Relaxed point defects in GaAgO2 (Pna21)

Each is one defect in a periodic cell, named by the atoms that it adds and removes. Nearby atoms may have rearranged, and its site needn't be the most stable one. Unless it was free, the lattice is the bulk crystal's, which may come from another functional.

One Ag vacancy (Ag39Ga40O80, charge -1), relaxed in r2SCAN:
159
Lattice="5.5295 7.1612 -11.0115 5.5295 -7.1612 -11.0115 -11.059 7.1612 -5.5057" pbc="T T T"
Ga 2.424 4.478 -24.797
Ga -0.333 6.291 -24.783
O 2.537 4.149 -22.975
O -0.255 6.573 -22.958
O 4.893 2.388 -22.464
Ag 0.262 4.513 -22.061
Ag 2.982 6.243 -22.129
Ga 3.116 2.681 -22.037
Ag -2.508 6.226 -22.043
Ga 0.366 8.047 -22.044
Ga -2.408 9.844 -22.035
O 5.756 0.587 -20.214
O -2.544 2.986 -20.216
O 2.988 2.99 -20.218
O 0.192 7.746 -20.215
O -2.548 10.149 -20.218
O 8.938 -1.204 -19.695
O 0.64 4.764 -19.708
O -2.129 5.956 -19.695
O 3.404 5.973 -19.727
Ag 2.501 0.926 -19.3
Ag 8.054 0.916 -19.304
Ag -0.267 2.651 -19.288
Ag 5.271 2.655 -19.305
Ga -3.115 4.453 -19.261
Ga 2.42 4.476 -19.289
Ga -0.351 6.265 -19.277
Ag -3.018 8.08 -19.306
Ga -3.111 11.627 -19.274
O -0.223 -0.599 -17.458
O 5.303 -0.587 -17.461
O -2.987 4.146 -17.45
O 2.543 4.166 -17.469
O -0.224 6.561 -17.455
O -2.992 11.322 -17.459
O -3.422 1.194 -16.98
O 2.121 1.186 -16.959
O 7.653 1.187 -16.958
O -0.655 2.367 -16.965
O 4.888 2.39 -16.958
O -3.404 8.334 -16.964
O -0.644 9.546 -16.961
Ag 3.02 6.228 -16.55
Ag 5.787 -2.654 -16.541
Ag 3.015 -0.933 -16.546
Ga -5.18 0.893 -16.501
Ga 0.343 0.879 -16.517
Ga 5.88 0.891 -16.527
Ga -2.427 2.667 -16.476
Ga 3.111 2.686 -16.532
Ag -5.262 4.497 -16.541
Ag 0.242 4.477 -16.549
Ag 5.785 4.511 -16.546
Ag -2.512 6.208 -16.53
Ga -5.18 8.049 -16.528
Ga 0.347 8.046 -16.528
Ga -2.42 9.841 -16.528
Ag -5.266 11.683 -16.531
O -5.413 0.618 -14.714
O 0.262 0.579 -14.703
O 5.754 0.584 -14.71
O -2.487 3.004 -14.691
O 2.995 2.997 -14.714
O -5.318 7.752 -14.71
O 0.225 7.759 -14.707
O -2.572 10.127 -14.712
O 0.641 -2.381 -14.195
O 6.173 -2.396 -14.199
O -2.116 -1.228 -14.249
O 3.413 -1.195 -14.207
O -4.878 4.778 -14.202
O 0.65 4.784 -14.211
O 6.172 4.771 -14.202
O -2.124 5.98 -14.183
O 3.41 5.973 -14.205
O -4.893 11.931 -14.189
Ag 5.266 -4.515 -13.797
Ga 2.411 -2.688 -13.775
Ga -0.39 -0.878 -13.785
Ga 5.185 -0.895 -13.772
Ag 2.505 0.927 -13.792
Ag -5.739 2.656 -13.809
Ag -0.294 2.655 -13.819
Ag 5.271 2.653 -13.793
Ga -3.099 4.446 -13.779
Ga 2.418 4.472 -13.775
Ga -5.873 6.268 -13.773
Ga -0.346 6.276 -13.773
Ga 5.184 6.274 -13.768
Ag -3.026 8.077 -13.794
Ag 2.506 8.088 -13.796
Ag -5.784 9.822 -13.794
Ag -0.272 9.838 -13.81
O 2.54 -2.997 -11.958
O -0.214 -0.591 -11.965
O 5.301 -0.591 -11.954
O -2.992 4.168 -11.952
O 2.549 4.168 -11.958
O -5.762 6.573 -11.954
O -0.213 6.573 -11.953
O 5.303 6.58 -11.956
O 4.888 -4.768 -11.473
O 2.13 8.347 -11.453
O -3.394 1.159 -11.393
O 2.129 1.187 -11.446
O -6.165 2.39 -11.446
O -0.633 2.399 -11.449
O 4.894 2.393 -11.45
O -3.403 8.336 -11.44
O -6.168 9.547 -11.445
Ag 0.249 -2.647 -11.054
Ga -2.425 2.664 -11.05
Ga 3.122 -4.474 -11.022
Ag 3.015 -0.933 -11.043
Ga 0.344 0.891 -11.036
Ga 3.116 2.688 -11.022
Ag -5.265 4.498 -11.05
Ag 0.254 4.501 -11.046
Ag -8.039 6.226 -11.039
Ag -2.505 6.219 -11.045
Ag 3.037 6.231 -11.02
Ga -5.18 8.045 -11.016
Ga 0.356 8.052 -11.021
Ga -7.944 9.843 -11.019
O 2.982 -4.173 -9.207
O 0.232 0.584 -9.214
O -2.526 3.003 -9.219
O 2.986 2.988 -9.204
O -5.309 7.744 -9.2
O 0.641 -2.394 -8.698
O 3.409 -1.195 -8.695
O -4.888 4.767 -8.697
O 0.641 4.767 -8.692
O -7.651 5.963 -8.7
O -2.123 5.976 -8.692
Ga 2.418 -2.696 -8.27
Ga -0.353 -0.891 -8.282
Ag -3.04 0.933 -8.316
Ag 2.506 0.921 -8.294
Ag -0.27 2.648 -8.302
Ag -5.785 2.65 -8.297
Ga -3.109 4.466 -8.278
Ga 2.418 4.466 -8.263
Ga -5.878 6.266 -8.26
Ga -0.346 6.27 -8.268
Ag -8.555 8.082 -8.277
O 2.534 -3.001 -6.451
O -0.229 -0.587 -6.462
O -2.989 4.163 -6.457
O 2.53 4.155 -6.445
O -3.407 1.183 -5.952
O 2.125 1.182 -5.948
O -0.641 2.39 -5.948
Ga 0.348 0.887 -5.524
Ga -2.418 2.685 -5.521
Ag -5.276 4.505 -5.518
Ag -8.062 6.253 -5.481
O 0.223 0.582 -3.708
O -2.546 2.994 -3.705
